Relaxed structures from a DFT study of these cases:
- MoCl5 adsorbed on a full inhibitor layer of 1,2,4-triazole (bound by triazole → C2H3N3*; 2.7 per nm²) on bare W(110)
- the reaction MoCl5 → MoCl4* + Cl* at a full inhibitor layer of 1,2,4-triazole (bound by triazole → C2H3N3*; 2.7 per nm²) on bare W(110)
- MoCl5 adsorbed on a full inhibitor layer of 1,2,4-triazole (bound by triazole → C2H3N3*; 2.7 per nm²), less one molecule per cell, on bare W(110)
- the reaction MoCl5 → MoCl4* + Cl* at a full inhibitor layer of 1,2,4-triazole (bound by triazole → C2H3N3*; 2.7 per nm²), less one molecule per cell, on bare W(110)

They can include metastable forms and reference structures, such as a clean host or a free molecule. Learned potentials proposed many of the starting structures, and made any amorphous part.

A slab (C8Cl5H12MoN12W84, net moment 1.3 μB), relaxed in r2SCAN+rVV10 with the first 42 atoms held:
122
Lattice="12.9382 0 0 -5.9863 11.47 0 0 0 25" pbc="T T F"
W 3.862 0.273 6
W 11.586 0.819 6
W 6.373 1.365 6
W 1.159 1.912 6
W 8.883 2.458 6
W 3.669 3.004 6
W -1.545 3.55 6
W 6.179 4.096 6
W 0.965 4.643 6
W 8.69 5.189 6
W 3.476 5.735 6
W -1.738 6.281 6
W 5.986 6.827 6
W 0.772 7.374 6
W 8.497 7.92 6
W 3.283 8.466 6
W -1.931 9.012 6
W 5.793 9.558 6
W 0.579 10.104 6
W -4.635 10.651 6
W 3.09 11.197 6
W 0 0 8.235
W 7.724 0.546 8.235
W 2.51 1.092 8.235
W 10.235 1.639 8.235
W 5.021 2.185 8.235
W -0.193 2.731 8.235
W 7.531 3.277 8.235
W 2.317 3.823 8.235
W 10.042 4.37 8.235
W 4.828 4.916 8.235
W -0.386 5.462 8.235
W 7.338 6.008 8.235
W 2.124 6.554 8.235
W -3.09 7.101 8.235
W 4.635 7.647 8.235
W -0.579 8.193 8.235
W 7.145 8.739 8.235
W 1.931 9.285 8.235
W -3.283 9.832 8.235
W 4.441 10.378 8.235
W -0.772 10.924 8.235
W 3.457 5.723 10.446
W 3.091 11.193 10.436
W 3.858 0.252 10.459
W 11.602 0.832 10.523
W 6.377 1.369 10.478
W 1.168 1.908 10.471
W 8.904 2.45 10.451
W 3.652 3.009 10.466
W -1.539 3.563 10.498
W 6.16 4.094 10.471
W 0.977 4.611 10.468
W 8.669 5.208 10.452
W -1.74 6.259 10.48
W 5.986 6.822 10.461
W 0.752 7.375 10.479
W 8.517 7.933 10.451
W 3.275 8.471 10.486
W -1.945 9 10.485
W 5.774 9.579 10.458
W 0.549 10.1 10.481
W -4.636 10.634 10.498
W 7.791 0.53 12.578
W 2.553 1.075 12.643
W 4.991 2.111 12.635
W 7.286 6.073 12.6
W 2.084 6.492 12.648
W 4.58 7.568 12.622
W 10.181 1.618 12.671
W 7.521 3.297 12.684
W 2.323 3.78 12.75
W 9.888 4.34 12.673
W 4.814 4.949 12.72
W -0.328 5.419 12.67
W -0.53 8.143 12.72
W 7.101 8.714 12.657
W 2.004 9.301 12.68
W -3.25 9.815 12.744
W -0.726 10.868 12.683
W 6.949 11.461 12.693
W -3.078 7.1 12.756
W 4.455 10.428 12.773
W -0.133 2.694 12.852
N 10.903 3.083 13.95
N 6.475 4.725 13.974
N 1.075 8.023 13.976
N 6.142 10.012 13.971
N 6.259 2.461 14.241
N 6.581 0.054 14.299
N 9.859 5.683 14.344
N -3.686 8.417 14.34
N 3.333 9.57 14.349
C 5.792 1.186 14.612
N -0.802 5.112 14.583
C -1.051 3.712 14.683
C -1.776 6.1 14.655
C 7.849 8.104 14.669
C 3.888 8.275 14.685
C 6.768 3.644 14.76
Cl 3.632 4.34 14.824
C 1.757 7.166 14.844
Cl -3.025 11.29 14.86
Cl 0.116 1.143 14.971
Mo 2.275 2.224 15.13
H 9.172 5.728 15.09
H 7.778 7.081 15.073
N 3.062 7.245 15.075
H 3.059 10.144 15.147
H 0.774 10.898 15.079
H -3.12 8.552 15.182
H 4.764 8.315 15.335
C 6.458 9.817 15.322
H 1.202 6.397 15.379
H -1.643 6.854 15.433
H 5.211 1.163 15.53
H -0.759 3.288 15.635
H 7.296 3.679 15.708
N 7.3 8.953 15.722
H 5.962 10.458 16.049
Cl 1.229 3.747 16.641
Cl 3.727 1.898 17.038

A slab (C8Cl5H12MoN12W84, net moment 2 μB), relaxed in r2SCAN+rVV10 with the first 42 atoms held:
122
Lattice="12.9382 0 0 -5.9863 11.47 0 0 0 25" pbc="T T F"
W 3.862 0.273 6
W 11.586 0.819 6
W 6.373 1.365 6
W 1.159 1.912 6
W 8.883 2.458 6
W 3.669 3.004 6
W -1.545 3.55 6
W 6.179 4.096 6
W 0.965 4.643 6
W 8.69 5.189 6
W 3.476 5.735 6
W -1.738 6.281 6
W 5.986 6.827 6
W 0.772 7.374 6
W 8.497 7.92 6
W 3.283 8.466 6
W -1.931 9.012 6
W 5.793 9.558 6
W 0.579 10.104 6
W -4.635 10.651 6
W 3.09 11.197 6
W 0 0 8.235
W 7.724 0.546 8.235
W 2.51 1.092 8.235
W 10.235 1.639 8.235
W 5.021 2.185 8.235
W -0.193 2.731 8.235
W 7.531 3.277 8.235
W 2.317 3.823 8.235
W 10.042 4.37 8.235
W 4.828 4.916 8.235
W -0.386 5.462 8.235
W 7.338 6.008 8.235
W 2.124 6.554 8.235
W -3.09 7.101 8.235
W 4.635 7.647 8.235
W -0.579 8.193 8.235
W 7.145 8.739 8.235
W 1.931 9.285 8.235
W -3.283 9.832 8.235
W 4.441 10.378 8.235
W -0.772 10.924 8.235
W 11.579 0.822 10.441
W 3.647 3.01 10.444
W 3.46 5.725 10.412
W 5.781 9.571 10.439
W 3.099 11.201 10.437
W 3.848 0.252 10.531
W 6.36 1.361 10.504
W 1.177 1.871 10.455
W 8.895 2.47 10.461
W -1.53 3.565 10.479
W 6.171 4.092 10.483
W 0.977 4.631 10.452
W 8.687 5.207 10.47
W -1.735 6.26 10.506
W 5.993 6.816 10.457
W 0.753 7.369 10.496
W 8.526 7.939 10.487
W 3.27 8.46 10.469
W -1.926 9.012 10.518
W 0.551 10.11 10.495
W -4.638 10.626 10.522
W 7.772 0.574 12.596
W -0.241 2.678 12.579
W 2.327 3.803 12.619
W 4.824 4.91 12.628
W 7.31 6.087 12.635
W 4.584 7.634 12.61
W 1.996 9.313 12.648
W 4.429 10.452 12.631
W 12.92 0 12.672
W 2.433 1.104 12.677
W 10.218 1.605 12.672
W 4.967 2.156 12.666
W 7.569 3.295 12.699
W 9.941 4.337 12.718
W 2.127 6.44 12.675
W -0.469 8.099 12.699
W 7.023 8.658 12.672
W -0.286 5.375 12.799
W -3.062 7.064 12.769
W -0.738 10.978 12.848
W -3.164 9.775 12.868
N 6.451 4.78 13.935
N 11.031 3.063 13.955
N 1.163 8.018 13.971
N -4.349 11.094 14.079
N 6.337 2.57 14.293
N 3.407 9.676 14.306
N 6.674 0.25 14.364
N -2.908 5.653 14.38
N -3.556 8.321 14.395
C 5.646 3.794 14.508
C 5.81 1.324 14.646
C -0.799 3.649 14.564
C 8 8.078 14.636
C -1.581 5.981 14.726
C 4.011 8.415 14.654
N 7.132 9.147 14.685
Cl 2.514 2.617 14.821
N -0.618 5.012 14.846
C 1.921 7.168 14.776
C -5.464 10.503 14.83
N 3.265 7.291 14.932
H 6.58 11.142 14.967
H 9.363 5.626 15.147
Cl -1.652 10.242 15.088
H 3.169 10.284 15.089
H 0.841 11.093 15.147
H -0.172 3.021 15.207
H 7.747 7.236 15.283
H -3.017 8.361 15.259
H 4.905 8.488 15.273
H 5.111 3.948 15.447
H 1.423 6.428 15.397
H -1.419 6.842 15.374
H 5.181 1.28 15.535
Mo -3.891 11.432 16.087
Cl 0.299 1.162 16.974
Cl -3.988 9.503 17.368
Cl 3.648 1.008 17.54

A slab (C8Cl5H12MoN12W84, net moment 1.2 μB), relaxed in r2SCAN+rVV10 with the first 42 atoms held:
122
Lattice="12.9382 0 0 -5.9863 11.47 0 0 0 25" pbc="T T F"
W 3.862 0.273 6
W 11.586 0.819 6
W 6.373 1.365 6
W 1.159 1.912 6
W 8.883 2.458 6
W 3.669 3.004 6
W -1.545 3.55 6
W 6.179 4.096 6
W 0.965 4.643 6
W 8.69 5.189 6
W 3.476 5.735 6
W -1.738 6.281 6
W 5.986 6.827 6
W 0.772 7.374 6
W 8.497 7.92 6
W 3.283 8.466 6
W -1.931 9.012 6
W 5.793 9.558 6
W 0.579 10.104 6
W -4.635 10.651 6
W 3.09 11.197 6
W 0 0 8.235
W 7.724 0.546 8.235
W 2.51 1.092 8.235
W 10.235 1.639 8.235
W 5.021 2.185 8.235
W -0.193 2.731 8.235
W 7.531 3.277 8.235
W 2.317 3.823 8.235
W 10.042 4.37 8.235
W 4.828 4.916 8.235
W -0.386 5.462 8.235
W 7.338 6.008 8.235
W 2.124 6.554 8.235
W -3.09 7.101 8.235
W 4.635 7.647 8.235
W -0.579 8.193 8.235
W 7.145 8.739 8.235
W 1.931 9.285 8.235
W -3.283 9.832 8.235
W 4.441 10.378 8.235
W -0.772 10.924 8.235
W 3.456 5.723 10.446
W 3.092 11.193 10.436
W 3.858 0.252 10.459
W 11.602 0.832 10.523
W 6.378 1.368 10.478
W 1.169 1.908 10.47
W 8.905 2.451 10.451
W 3.652 3.009 10.466
W -1.539 3.563 10.498
W 6.16 4.094 10.471
W 0.977 4.612 10.468
W 8.669 5.208 10.451
W -1.74 6.258 10.48
W 5.986 6.822 10.46
W 0.752 7.374 10.479
W 8.517 7.933 10.452
W 3.275 8.47 10.486
W -1.945 9.001 10.486
W 5.775 9.579 10.458
W 0.55 10.1 10.481
W -4.636 10.634 10.498
W 7.793 0.531 12.577
W 2.552 1.075 12.644
W 4.99 2.111 12.633
W 7.285 6.07 12.599
W 2.083 6.493 12.649
W 4.581 7.568 12.622
W 10.183 1.62 12.672
W 7.521 3.296 12.683
W 9.886 4.342 12.673
W 4.814 4.95 12.72
W -0.329 5.419 12.671
W -0.531 8.144 12.719
W 7.1 8.713 12.658
W 2.005 9.301 12.679
W -3.249 9.816 12.745
W -0.726 10.869 12.685
W 6.95 11.462 12.693
W -0.132 2.694 12.847
W 2.322 3.779 12.751
W -3.077 7.101 12.757
W 4.456 10.429 12.773
N 10.905 3.086 13.951
N 6.473 4.723 13.976
N 1.075 8.024 13.976
N 6.143 10.013 13.972
N 6.255 2.459 14.239
N 6.588 0.051 14.299
N 9.857 5.684 14.346
N -3.685 8.418 14.341
N 3.335 9.571 14.348
C 5.794 1.181 14.61
N -0.803 5.117 14.588
C -1.049 3.718 14.679
C -1.78 6.103 14.656
C 7.849 8.108 14.671
C 3.888 8.275 14.685
C 6.769 3.639 14.759
Cl 3.627 4.342 14.825
C 1.757 7.168 14.844
Cl -3.025 11.29 14.862
Cl 0.116 1.147 14.971
Mo 2.278 2.222 15.132
H 9.169 5.731 15.091
H 7.777 7.085 15.075
N 3.061 7.246 15.076
H 3.061 10.144 15.147
H 0.779 10.896 15.079
H -3.119 8.553 15.183
H 4.765 8.315 15.335
C 6.459 9.821 15.323
H 1.201 6.399 15.38
H -1.648 6.859 15.433
H 5.211 1.155 15.526
H -0.745 3.291 15.626
H 7.297 3.672 15.705
N 7.303 8.958 15.724
H 5.962 10.462 16.049
Cl 1.227 3.735 16.649
Cl 3.738 1.903 17.035

A slab (C8H12N12W84), relaxed in r2SCAN+rVV10 with the first 42 atoms held:
116
Lattice="12.9382 0 0 -5.9863 11.47 0 0 0 22.5" pbc="T T F"
W 3.862 0.273 6
W 11.586 0.819 6
W 6.373 1.365 6
W 1.159 1.912 6
W 8.883 2.458 6
W 3.669 3.004 6
W -1.545 3.55 6
W 6.179 4.096 6
W 0.965 4.643 6
W 8.69 5.189 6
W 3.476 5.735 6
W -1.738 6.281 6
W 5.986 6.827 6
W 0.772 7.374 6
W 8.497 7.92 6
W 3.283 8.466 6
W -1.931 9.012 6
W 5.793 9.558 6
W 0.579 10.104 6
W -4.635 10.651 6
W 3.09 11.197 6
W 0 0 8.235
W 7.724 0.546 8.235
W 2.51 1.092 8.235
W 10.235 1.639 8.235
W 5.021 2.185 8.235
W -0.193 2.731 8.235
W 7.531 3.277 8.235
W 2.317 3.823 8.235
W 10.042 4.37 8.235
W 4.828 4.916 8.235
W -0.386 5.462 8.235
W 7.338 6.008 8.235
W 2.124 6.554 8.235
W -3.09 7.101 8.235
W 4.635 7.647 8.235
W -0.579 8.193 8.235
W 7.145 8.739 8.235
W 1.931 9.285 8.235
W -3.283 9.832 8.235
W 4.441 10.378 8.235
W -0.772 10.924 8.235
W 1.175 1.893 10.421
W 3.454 5.741 10.42
W 3.083 11.194 10.448
W 3.856 0.263 10.463
W 11.584 0.819 10.481
W 6.374 1.368 10.498
W 8.901 2.44 10.471
W 3.663 3.012 10.45
W -1.538 3.566 10.488
W 6.159 4.092 10.465
W 0.977 4.634 10.462
W 8.676 5.197 10.463
W -1.744 6.258 10.528
W 5.994 6.828 10.462
W 0.748 7.371 10.508
W 8.505 7.922 10.469
W 3.27 8.478 10.503
W -1.944 8.995 10.496
W 5.765 9.565 10.466
W 0.556 10.11 10.488
W -4.65 10.623 10.477
W 0.062 0.037 12.617
W 2.49 1.053 12.59
W -0.189 2.674 12.622
W 2.356 3.794 12.582
W 7.293 6.041 12.625
W 4.612 7.576 12.618
W 7.743 0.563 12.684
W 10.214 1.623 12.692
W 4.921 2.148 12.65
W 7.506 3.318 12.659
W 9.924 4.361 12.723
W 4.811 4.903 12.666
W 2.125 6.447 12.71
W -0.489 8.114 12.732
W 7.09 8.711 12.742
W 2.021 9.328 12.701
W -3.215 9.84 12.697
W -0.809 10.901 12.701
W -0.303 5.385 12.805
W -3.143 7.096 12.754
W 4.486 10.463 12.776
N 11.011 3.083 13.974
N 6.34 4.684 13.998
N 1.128 8.044 14.002
N 6.208 10.173 13.981
N 6.246 2.36 14.323
N -2.946 5.717 14.382
N -3.505 8.581 14.362
N 3.407 9.549 14.351
N 0.38 11.438 14.391
C -0.83 3.685 14.581
C 6.97 1.186 14.71
C 6.829 3.59 14.688
C -1.607 6.041 14.699
C 3.991 8.262 14.675
C 1.832 7.167 14.835
C 8.02 8.475 14.753
N -0.654 5.053 14.851
N 3.158 7.203 15.02
H 0.672 10.692 15.015
H -0.196 3.071 15.229
H 9.344 5.688 15.163
H 7.829 7.501 15.234
H -2.869 8.682 15.156
H 3.149 10.109 15.164
H -1.438 6.9 15.349
C 6.688 10.242 15.296
H 1.276 6.425 15.402
H 4.842 8.321 15.358
H 7.544 1.254 15.63
H 7.428 3.668 15.589
N 7.619 9.485 15.726
H 6.262 11.015 15.936

A slab (C8Cl5H12MoN12W84), relaxed in r2SCAN+rVV10 with the first 42 atoms held:
122
Lattice="12.9382 0 0 -5.9863 11.47 0 0 0 25" pbc="T T F"
W 3.862 0.273 6
W 11.586 0.819 6
W 6.373 1.365 6
W 1.159 1.912 6
W 8.883 2.458 6
W 3.669 3.004 6
W -1.545 3.55 6
W 6.179 4.096 6
W 0.965 4.643 6
W 8.69 5.189 6
W 3.476 5.735 6
W -1.738 6.281 6
W 5.986 6.827 6
W 0.772 7.374 6
W 8.497 7.92 6
W 3.283 8.466 6
W -1.931 9.012 6
W 5.793 9.558 6
W 0.579 10.104 6
W -4.635 10.651 6
W 3.09 11.197 6
W 0 0 8.235
W 7.724 0.546 8.235
W 2.51 1.092 8.235
W 10.235 1.639 8.235
W 5.021 2.185 8.235
W -0.193 2.731 8.235
W 7.531 3.277 8.235
W 2.317 3.823 8.235
W 10.042 4.37 8.235
W 4.828 4.916 8.235
W -0.386 5.462 8.235
W 7.338 6.008 8.235
W 2.124 6.554 8.235
W -3.09 7.101 8.235
W 4.635 7.647 8.235
W -0.579 8.193 8.235
W 7.145 8.739 8.235
W 1.931 9.285 8.235
W -3.283 9.832 8.235
W 4.441 10.378 8.235
W -0.772 10.924 8.235
W 3.661 3.007 10.43
W 3.451 5.743 10.446
W 8.519 7.925 10.428
W 3.085 11.191 10.429
W 3.854 0.276 10.527
W 11.584 0.814 10.484
W 6.369 1.361 10.503
W 1.178 1.905 10.465
W 8.893 2.46 10.469
W -1.545 3.559 10.476
W 6.175 4.09 10.493
W 0.983 4.618 10.455
W 8.684 5.208 10.479
W -1.731 6.261 10.482
W 5.995 6.833 10.458
W 0.746 7.373 10.497
W 3.284 8.466 10.494
W -1.94 9.008 10.503
W 5.785 9.581 10.453
W 0.56 10.093 10.499
W -4.636 10.64 10.493
W 7.754 0.535 12.593
W 10.182 1.602 12.649
W 4.838 4.934 12.62
W 4.59 7.601 12.627
W 7.116 8.717 12.62
W 0.001 0.004 12.709
W 2.52 1.104 12.697
W 4.965 2.215 12.691
W -0.182 2.668 12.658
W 7.57 3.291 12.709
W 2.311 3.768 12.681
W 9.967 4.358 12.716
W -0.315 5.416 12.676
W 7.3 6.093 12.664
W 2.142 6.48 12.683
W -3.091 7.087 12.711
W -0.503 8.108 12.75
W 2.034 9.255 12.712
W -3.279 9.762 12.694
W 4.461 10.471 12.739
W -0.733 10.9 12.756
N 11.044 3.004 13.882
N 6.45 4.768 13.949
N 6.139 9.974 13.948
N 1.045 8.09 14.09
N 6.516 0.192 14.341
N 6.369 2.554 14.32
N -2.728 5.763 14.35
N -3.814 8.367 14.291
N 3.335 9.751 14.359
C 5.664 3.763 14.512
C 5.746 1.342 14.633
C -1.353 6.037 14.646
C 7.747 7.927 14.607
C 3.55 8.379 14.616
Cl -2.625 11.069 14.645
N -0.611 4.836 14.653
H 4.642 8.075 14.742
Cl 2.665 5.169 14.778
Cl 0.283 1.026 15.044
C -1.198 3.574 14.977
H 7.78 6.889 14.983
Mo 0.955 3.428 15.056
H -3.285 8.551 15.148
H 0.72 11.059 15.136
H 9.593 5.744 15.159
H 3.052 10.302 15.169
C 6.38 9.674 15.295
H 5.091 3.907 15.43
H -1.135 6.777 15.417
C 1.496 7.876 15.369
H 5.099 1.342 15.507
N 2.757 7.906 15.659
N 7.125 8.71 15.671
H -1.681 3.519 15.954
H 5.907 10.306 16.044
H 0.787 7.599 16.149
Cl 2.762 2.409 16.273
Cl 0.475 4.422 17.263

A slab (C6Cl5H9MoN9W84, net moment 0.9 μB), relaxed in r2SCAN+rVV10 with the first 42 atoms held:
114
Lattice="12.9382 0 0 -5.9863 11.47 0 0 0 25" pbc="T T F"
W 3.862 0.273 6
W 11.586 0.819 6
W 6.373 1.365 6
W 1.159 1.912 6
W 8.883 2.458 6
W 3.669 3.004 6
W -1.545 3.55 6
W 6.179 4.096 6
W 0.965 4.643 6
W 8.69 5.189 6
W 3.476 5.735 6
W -1.738 6.281 6
W 5.986 6.827 6
W 0.772 7.374 6
W 8.497 7.92 6
W 3.283 8.466 6
W -1.931 9.012 6
W 5.793 9.558 6
W 0.579 10.104 6
W -4.635 10.651 6
W 3.09 11.197 6
W 0 0 8.235
W 7.724 0.546 8.235
W 2.51 1.092 8.235
W 10.235 1.639 8.235
W 5.021 2.185 8.235
W -0.193 2.731 8.235
W 7.531 3.277 8.235
W 2.317 3.823 8.235
W 10.042 4.37 8.235
W 4.828 4.916 8.235
W -0.386 5.462 8.235
W 7.338 6.008 8.235
W 2.124 6.554 8.235
W -3.09 7.101 8.235
W 4.635 7.647 8.235
W -0.579 8.193 8.235
W 7.145 8.739 8.235
W 1.931 9.285 8.235
W -3.283 9.832 8.235
W 4.441 10.378 8.235
W -0.772 10.924 8.235
W 1.16 1.878 10.443
W 3.644 3.025 10.44
W 3.475 5.764 10.44
W 3.85 0.285 10.498
W 11.56 0.824 10.466
W 6.373 1.38 10.496
W 8.888 2.449 10.468
W -1.543 3.564 10.473
W 6.17 4.087 10.484
W 0.968 4.624 10.457
W 8.685 5.207 10.469
W -1.742 6.268 10.505
W 6.001 6.841 10.473
W 0.762 7.364 10.472
W 8.527 7.946 10.486
W 3.287 8.468 10.465
W -1.917 8.996 10.473
W 5.777 9.558 10.485
W 0.558 10.121 10.456
W -4.642 10.628 10.49
W 3.093 11.178 10.451
W 7.755 0.532 12.616
W 10.191 1.573 12.644
W 2.305 3.772 12.563
W 4.844 4.909 12.63
W 7.369 6.069 12.592
W 1.937 9.234 12.623
W -5.972 11.459 12.641
W 2.477 1.137 12.677
W 4.901 2.201 12.724
W -0.237 2.705 12.674
W 7.567 3.272 12.705
W 9.972 4.306 12.714
W -0.276 5.505 12.742
W 2.184 6.5 12.679
W 4.698 7.646 12.722
W -0.512 8.152 12.655
W -3.14 9.869 12.73
W -0.73 10.933 12.662
W -3.067 7.102 12.806
W 7.112 8.691 12.772
W 4.397 10.369 12.778
N 10.978 3.003 13.944
N 6.51 4.769 13.907
N -4.227 11.158 13.957
N 6.459 0.233 14.312
N 6.332 2.578 14.331
N -2.854 5.65 14.376
N -3.213 8.536 14.406
C 5.682 3.827 14.522
C -5.315 10.638 14.637
C 5.7 1.369 14.653
C -0.866 3.443 14.683
N -0.581 4.839 14.676
C -1.489 5.872 14.715
C 8.378 8.275 14.758
N 7.425 9.246 14.775
Mo 3.019 8.368 14.889
Cl 0.484 8.806 14.908
Cl 2.158 6.102 15.104
Cl 5.106 7.266 15.126
H 0.686 11.075 15.082
H 9.442 5.549 15.159
H -2.552 8.589 15.178
Cl 4.259 10.5 15.21
H -1.266 6.676 15.417
H 8.174 7.421 15.403
H -5.786 11.226 15.427
H 5.179 4.036 15.469
H 5.106 1.343 15.564
H -0.595 2.906 15.59
Cl 2.718 8.532 17.271

A slab (C6Cl5H9MoN9W84, net moment 0.9 μB), relaxed in r2SCAN+rVV10 with the first 42 atoms held:
114
Lattice="12.9382 0 0 -5.9863 11.47 0 0 0 25" pbc="T T F"
W 3.862 0.273 6
W 11.586 0.819 6
W 6.373 1.365 6
W 1.159 1.912 6
W 8.883 2.458 6
W 3.669 3.004 6
W -1.545 3.55 6
W 6.179 4.096 6
W 0.965 4.643 6
W 8.69 5.189 6
W 3.476 5.735 6
W -1.738 6.281 6
W 5.986 6.827 6
W 0.772 7.374 6
W 8.497 7.92 6
W 3.283 8.466 6
W -1.931 9.012 6
W 5.793 9.558 6
W 0.579 10.104 6
W -4.635 10.651 6
W 3.09 11.197 6
W 0 0 8.235
W 7.724 0.546 8.235
W 2.51 1.092 8.235
W 10.235 1.639 8.235
W 5.021 2.185 8.235
W -0.193 2.731 8.235
W 7.531 3.277 8.235
W 2.317 3.823 8.235
W 10.042 4.37 8.235
W 4.828 4.916 8.235
W -0.386 5.462 8.235
W 7.338 6.008 8.235
W 2.124 6.554 8.235
W -3.09 7.101 8.235
W 4.635 7.647 8.235
W -0.579 8.193 8.235
W 7.145 8.739 8.235
W 1.931 9.285 8.235
W -3.283 9.832 8.235
W 4.441 10.378 8.235
W -0.772 10.924 8.235
W 1.16 1.881 10.443
W 3.645 3.023 10.44
W 3.477 5.762 10.44
W 3.091 11.177 10.449
W 3.847 0.283 10.501
W 11.559 0.826 10.465
W 6.372 1.38 10.497
W 8.888 2.448 10.469
W -1.543 3.566 10.473
W 6.17 4.087 10.486
W 0.967 4.624 10.458
W 8.686 5.207 10.47
W -1.742 6.268 10.504
W 6.002 6.843 10.475
W 0.763 7.363 10.471
W 8.526 7.95 10.493
W 3.287 8.465 10.464
W -1.917 8.997 10.471
W 5.776 9.556 10.484
W 0.557 10.12 10.455
W -4.646 10.63 10.493
W 0 -0.001 12.621
W 7.751 0.53 12.617
W 10.19 1.571 12.641
W 2.305 3.766 12.561
W 4.842 4.909 12.632
W 7.373 6.068 12.59
W 1.935 9.233 12.624
W 2.471 1.127 12.683
W 4.896 2.2 12.725
W -0.237 2.707 12.677
W 7.566 3.276 12.706
W 9.976 4.302 12.714
W -0.272 5.504 12.745
W 2.186 6.497 12.68
W 4.704 7.646 12.724
W -0.51 8.151 12.652
W -3.129 9.854 12.731
W -0.728 10.932 12.662
W -3.061 7.098 12.803
W 7.11 8.71 12.791
W 4.39 10.36 12.768
N 10.974 2.999 13.945
N 6.511 4.772 13.908
N -4.24 11.139 13.954
N 6.456 0.238 14.313
N 6.331 2.582 14.33
N -2.84 5.646 14.373
N -3.187 8.524 14.41
C 5.682 3.831 14.522
C -5.329 10.573 14.595
C 5.698 1.375 14.655
C -0.865 3.425 14.688
N -0.57 4.82 14.679
C -1.472 5.858 14.715
C 8.411 8.244 14.762
N 7.448 9.2 14.82
Mo 3.019 8.38 14.89
Cl 0.481 8.816 14.906
Cl 2.151 6.122 15.106
Cl 5.101 7.265 15.13
H 0.684 11.082 15.083
H 9.457 5.539 15.156
H -2.522 8.569 15.179
Cl 4.259 10.52 15.204
H 7.03 11.178 15.298
H -1.246 6.662 15.416
H 8.215 7.379 15.394
H 5.179 4.041 15.469
H 5.106 1.35 15.567
H -0.606 2.885 15.597
Cl 2.72 8.555 17.271

A slab (C6Cl5H9MoN9W84, net moment 0.9 μB), relaxed in r2SCAN+rVV10 with the first 42 atoms held:
114
Lattice="12.9382 0 0 -5.9863 11.47 0 0 0 25" pbc="T T F"
W 3.862 0.273 6
W 11.586 0.819 6
W 6.373 1.365 6
W 1.159 1.912 6
W 8.883 2.458 6
W 3.669 3.004 6
W -1.545 3.55 6
W 6.179 4.096 6
W 0.965 4.643 6
W 8.69 5.189 6
W 3.476 5.735 6
W -1.738 6.281 6
W 5.986 6.827 6
W 0.772 7.374 6
W 8.497 7.92 6
W 3.283 8.466 6
W -1.931 9.012 6
W 5.793 9.558 6
W 0.579 10.104 6
W -4.635 10.651 6
W 3.09 11.197 6
W 0 0 8.235
W 7.724 0.546 8.235
W 2.51 1.092 8.235
W 10.235 1.639 8.235
W 5.021 2.185 8.235
W -0.193 2.731 8.235
W 7.531 3.277 8.235
W 2.317 3.823 8.235
W 10.042 4.37 8.235
W 4.828 4.916 8.235
W -0.386 5.462 8.235
W 7.338 6.008 8.235
W 2.124 6.554 8.235
W -3.09 7.101 8.235
W 4.635 7.647 8.235
W -0.579 8.193 8.235
W 7.145 8.739 8.235
W 1.931 9.285 8.235
W -3.283 9.832 8.235
W 4.441 10.378 8.235
W -0.772 10.924 8.235
W 1.16 1.88 10.443
W 3.645 3.024 10.439
W 3.475 5.762 10.44
W 3.848 0.284 10.499
W 11.559 0.825 10.466
W 6.372 1.38 10.497
W 8.889 2.449 10.47
W -1.543 3.565 10.474
W 6.17 4.087 10.485
W 0.968 4.625 10.458
W 8.686 5.207 10.47
W -1.742 6.268 10.505
W 6.001 6.841 10.473
W 0.761 7.364 10.471
W 8.528 7.947 10.488
W 3.286 8.466 10.465
W -1.917 8.997 10.472
W 5.777 9.557 10.485
W 0.557 10.121 10.456
W -4.643 10.629 10.491
W 3.092 11.177 10.45
W 7.752 0.531 12.617
W 10.192 1.571 12.644
W 2.304 3.769 12.562
W 4.841 4.909 12.631
W 7.369 6.07 12.592
W 1.936 9.234 12.624
W -5.976 11.462 12.638
W 2.475 1.134 12.679
W 4.899 2.202 12.724
W -0.236 2.706 12.677
W 7.567 3.274 12.706
W 9.974 4.303 12.715
W -0.274 5.504 12.746
W 2.184 6.499 12.682
W 4.699 7.644 12.723
W -0.512 8.152 12.654
W -3.138 9.864 12.731
W -0.73 10.934 12.662
W -3.065 7.101 12.806
W 7.112 8.696 12.775
W 4.396 10.364 12.772
N 10.976 3.002 13.946
N 6.509 4.772 13.908
N -4.232 11.155 13.957
N 6.456 0.237 14.312
N 6.331 2.58 14.33
N -2.85 5.649 14.375
N -3.205 8.533 14.409
C 5.681 3.829 14.521
C -5.32 10.622 14.628
C 5.697 1.373 14.653
C -0.865 3.435 14.686
N -0.578 4.833 14.678
C -1.484 5.867 14.716
C 8.389 8.267 14.76
N 7.432 9.233 14.783
Mo 3.017 8.382 14.892
Cl 0.478 8.816 14.906
Cl 2.154 6.12 15.108
Cl 5.102 7.273 15.129
H 0.684 11.08 15.083
H 9.445 5.548 15.158
H -2.542 8.583 15.18
Cl 4.261 10.516 15.205
H -1.26 6.672 15.417
H 8.186 7.409 15.4
H -5.812 11.212 15.404
H 5.178 4.037 15.468
H 5.103 1.348 15.564
H -0.598 2.897 15.594
Cl 2.709 8.562 17.27
